Relaxed structures: P6/mmm ScB2(10-11) on F-43m ZnS(110)

6 cells of ScB2(10-11) on 4 of ZnS(110), with [2-1-1-3] along [1-1-1]; the film is strained by −1.4% and −1.6% in the plane and +0.4% along its normal. The learned potential PET-MAD placed the film on the substrate, for up to three pairs of terminations. DFT then relaxed up to 6 Å on each side of the interface, with the rest of the substrate held and the rest of the film rigid, and the same atoms of each slab alone.

The interface (72 B, 40 S, 36 Sc and 40 Zn atoms), relaxed in r2SCAN+rVV10:
188
Lattice="7.595 5.3705 0 -7.595 5.3705 0 0 0 44.8" pbc="T T F"
S -3.799 4.121 7.234
S -0.002 4.121 7.234
S 3.796 4.121 7.234
S -0.002 9.491 7.234
Zn -1.902 3.067 7.8
Zn 1.896 3.067 7.8
Zn -1.902 8.438 7.8
Zn 1.896 8.438 7.8
Zn -3.796 5.366 9.175
Zn 0.002 5.366 9.175
Zn 3.799 5.366 9.175
Zn 0.002 10.737 9.175
S -1.898 1.343 9.276
S 1.9 1.343 9.276
S -1.898 6.714 9.276
S 1.9 6.714 9.276
S -3.796 4.047 11.133
S 0.001 4.047 11.133
S 3.799 4.047 11.133
S 0.001 9.418 11.133
Zn -1.898 2.696 11.182
Zn 1.9 2.696 11.182
Zn -1.898 8.066 11.182
Zn 1.9 8.066 11.182
Zn 0 0 13.053
S -1.899 1.343 13.053
S 1.899 1.343 13.053
Zn -3.798 5.37 13.053
Zn 0 5.37 13.053
Zn 3.798 5.371 13.053
S -1.899 6.713 13.053
S 1.899 6.713 13.053
Zn -1.899 2.685 14.952
Zn 1.899 2.685 14.952
S -3.798 4.028 14.952
S 0 4.028 14.952
S 3.798 4.028 14.952
Zn -1.899 8.056 14.952
Zn 1.899 8.056 14.952
S 0 9.398 14.952
Zn 0 0 16.85
S -1.899 1.343 16.85
S 1.899 1.343 16.85
Zn -3.798 5.37 16.85
Zn 0 5.37 16.85
Zn 3.798 5.371 16.85
S -1.899 6.713 16.85
S 1.899 6.713 16.85
Zn -1.899 2.685 18.749
Zn 1.899 2.685 18.749
S -3.798 4.028 18.749
S 0 4.028 18.749
S 3.798 4.028 18.749
Zn -1.899 8.056 18.749
Zn 1.899 8.056 18.749
S 0 9.398 18.749
Zn 3.83 5.445 20.59
S 1.872 6.65 20.552
S -5.712 6.651 20.556
S -1.865 1.385 20.72
Zn -0.053 5.328 20.692
Zn -3.77 5.359 20.675
S -1.907 6.729 20.69
Zn -0.035 10.714 20.655
Zn 1.896 2.737 22.313
Zn 2.001 8.05 22.346
S 3.776 4.088 22.449
S -3.688 3.973 22.548
S 0.025 9.288 22.48
Zn -1.967 8.089 22.587
S -0.03 4.09 22.695
Zn -1.821 2.558 22.772
S -5.568 6.717 24.09
S 2.033 6.842 24.253
Zn -7.039 5.037 24.422
Zn 2.833 4.576 24.467
Zn -0.053 5.683 24.521
Zn -4.114 4.776 24.689
S 6.012 6.352 24.696
S -2.391 7.008 24.664
B -1.034 1.707 26.408
B -3.559 3.499 26.441
B -2.206 7.918 26.387
B 2.753 4.318 26.492
B -6.208 5.168 26.483
Sc 4.126 6.386 26.521
Sc -4.696 7.255 26.452
Sc 1.635 8.124 26.507
Sc 0.409 3.676 26.629
B 0.22 6.069 26.583
Sc -2.105 5.43 26.681
Sc -0.915 9.931 26.695
B -2.001 3.009 27.046
B 4.35 3.861 27.022
B -4.557 4.793 27.047
B 0.505 1.175 27.086
B -0.691 7.442 27.115
B 1.785 5.633 27.167
B 4.971 4.779 28.449
B 1.168 2.093 28.464
B -1.349 3.886 28.486
B -3.91 5.706 28.461
B 2.438 6.581 28.486
B -0.079 8.363 28.496
Sc -1.228 1.425 28.828
Sc -3.74 3.223 28.812
Sc 2.605 4.091 28.84
Sc -2.474 7.674 28.823
Sc -6.272 4.998 28.853
Sc 0.06 5.891 28.904
B 0.223 3.429 29.194
B -2.318 5.231 29.192
B 4.016 6.123 29.177
B -4.852 7.017 29.186
B 1.488 7.907 29.21
B -1.047 9.698 29.201
B 3.389 2.547 30.633
B 0.859 4.324 30.646
B 7.18 5.234 30.638
B -1.682 6.134 30.635
B 4.659 7.024 30.627
B 2.127 8.81 30.639
Sc 1.015 1.866 30.983
Sc -1.522 3.655 30.981
Sc 4.807 4.552 30.982
Sc -4.058 5.448 30.976
Sc 2.283 6.344 30.989
Sc -0.251 8.138 30.988
B -1.363 1.196 31.355
B -3.895 2.986 31.355
B 2.434 3.881 31.355
B -6.427 4.777 31.355
B -0.097 5.672 31.355
B -2.629 7.462 31.355
B -0.733 2.087 32.799
B -3.265 3.877 32.799
B 3.064 4.772 32.799
B -5.797 5.668 32.799
B 0.533 6.563 32.799
B -1.999 8.353 32.799
Sc 3.214 2.303 33.154
Sc 0.683 4.093 33.154
Sc 7.012 4.989 33.154
Sc -1.849 5.884 33.154
Sc 4.48 6.779 33.154
Sc 1.949 8.569 33.154
B 0.844 1.632 33.506
B -1.687 3.422 33.506
B 4.642 4.317 33.506
B -4.219 5.212 33.506
B 2.11 6.107 33.506
B -0.421 7.897 33.506
B 1.463 2.509 34.969
B -1.069 4.3 34.969
B 5.261 5.195 34.969
B -3.6 6.09 34.969
B 2.729 6.985 34.969
B 0.197 8.775 34.969
Sc -0.914 1.834 35.261
Sc -3.446 3.624 35.261
Sc 2.883 4.519 35.261
Sc -5.978 5.414 35.261
Sc 0.351 6.309 35.261
Sc -2.18 8.099 35.261
B 0.499 3.829 35.677
B -2.033 5.619 35.677
B 4.296 6.514 35.677
B -4.565 7.409 35.677
B 1.765 8.304 35.677
B -0.767 10.094 35.677
B -0.1 0.297 37.15
B -2.631 2.087 37.15
B 3.698 2.982 37.15
B -5.163 3.877 37.15
B 1.166 4.772 37.15
B -1.365 6.562 37.15
Sc 1.306 2.288 37.533
Sc -1.226 4.079 37.533
Sc 5.103 4.974 37.533
Sc -3.758 5.869 37.533
Sc 2.572 6.764 37.533
Sc 0.04 8.554 37.533
B -1.037 1.655 37.618
B -3.569 3.446 37.618
B 2.761 4.341 37.618
B -6.1 5.236 37.618
B 0.229 6.131 37.618
B -2.303 7.921 37.618

The strained slab of P6/mmm ScB2(10-11) alone (72 B and 36 Sc atoms), relaxed in r2SCAN+rVV10:
108
Lattice="7.595 5.3705 0 -7.595 5.3705 0 0 0 25.6" pbc="T T F"
B -1.092 1.583 7.26
B -3.623 3.373 7.26
Sc 0.363 3.637 7.314
B 2.706 4.268 7.26
B -6.155 5.164 7.26
Sc -2.168 5.427 7.314
B 0.174 6.059 7.26
Sc 4.161 6.322 7.314
Sc -4.7 7.217 7.314
B -2.357 7.849 7.26
Sc 1.629 8.112 7.315
Sc -0.903 9.902 7.314
B 0.503 1.149 7.752
B -2.028 2.939 7.752
B 4.301 3.834 7.752
B -4.559 4.729 7.751
B 1.77 5.624 7.752
B -0.762 7.414 7.752
B 1.176 2.101 9.191
B -1.356 3.892 9.192
B 4.973 4.786 9.191
B -3.888 5.681 9.191
B 2.442 6.577 9.191
B -0.09 8.367 9.191
Sc -1.218 1.401 9.595
Sc -3.749 3.192 9.595
Sc 2.58 4.087 9.595
Sc -6.281 4.982 9.595
Sc 0.048 5.877 9.595
Sc -2.483 7.667 9.595
B 0.207 3.418 9.904
B -2.325 5.208 9.904
B 4.005 6.103 9.904
B -4.856 6.998 9.904
B 1.473 7.893 9.904
B -1.059 9.684 9.904
B 3.37 2.519 11.362
B 0.838 4.309 11.362
B 7.168 5.205 11.362
B -1.693 6.1 11.362
B 4.636 6.995 11.362
B 2.104 8.785 11.362
Sc 0.992 1.841 11.698
Sc -1.54 3.631 11.698
Sc 4.79 4.526 11.698
Sc -4.071 5.421 11.698
Sc 2.258 6.316 11.698
Sc -0.274 8.107 11.698
B -1.384 1.165 12.081
B -3.916 2.956 12.081
B 2.414 3.851 12.081
B -6.447 4.746 12.081
B -0.118 5.641 12.081
B -2.65 7.431 12.081
B -0.754 2.057 13.524
B -3.286 3.847 13.524
B 3.044 4.742 13.524
B -5.817 5.637 13.524
B 0.512 6.532 13.524
B -2.02 8.322 13.524
Sc 3.194 2.273 13.88
Sc 0.662 4.063 13.88
Sc 6.991 4.958 13.88
Sc -1.869 5.853 13.88
Sc 4.46 6.748 13.88
Sc 1.928 8.538 13.88
B 0.824 1.601 14.232
B -1.708 3.391 14.232
B 4.621 4.286 14.232
B -4.24 5.181 14.232
B 2.09 6.077 14.232
B -0.442 7.867 14.232
B 1.443 2.479 15.695
B -1.089 4.269 15.695
B 5.24 5.164 15.695
B -3.621 6.059 15.695
B 2.708 6.954 15.695
B 0.177 8.744 15.695
Sc -0.935 1.803 15.986
Sc -3.467 3.593 15.986
Sc 2.862 4.488 15.986
Sc -5.998 5.383 15.986
Sc 0.331 6.279 15.986
Sc -2.201 8.069 15.986
B 0.478 3.798 16.402
B -2.054 5.588 16.402
B 4.276 6.483 16.402
B -4.585 7.378 16.402
B 1.744 8.273 16.402
B -0.788 10.063 16.402
B -0.12 0.266 17.875
B -2.652 2.056 17.875
B 3.677 2.951 17.875
B -5.184 3.846 17.875
B 1.146 4.742 17.875
B -1.386 6.532 17.875
B -1.057 1.625 18.344
Sc 1.285 2.258 18.259
B -3.589 3.415 18.344
Sc -1.247 4.048 18.259
B 2.74 4.31 18.344
Sc 5.082 4.943 18.259
B -6.121 5.205 18.344
Sc -3.778 5.838 18.259
B 0.208 6.1 18.344
Sc 2.551 6.733 18.259
B -2.323 7.89 18.344
Sc 0.019 8.523 18.259
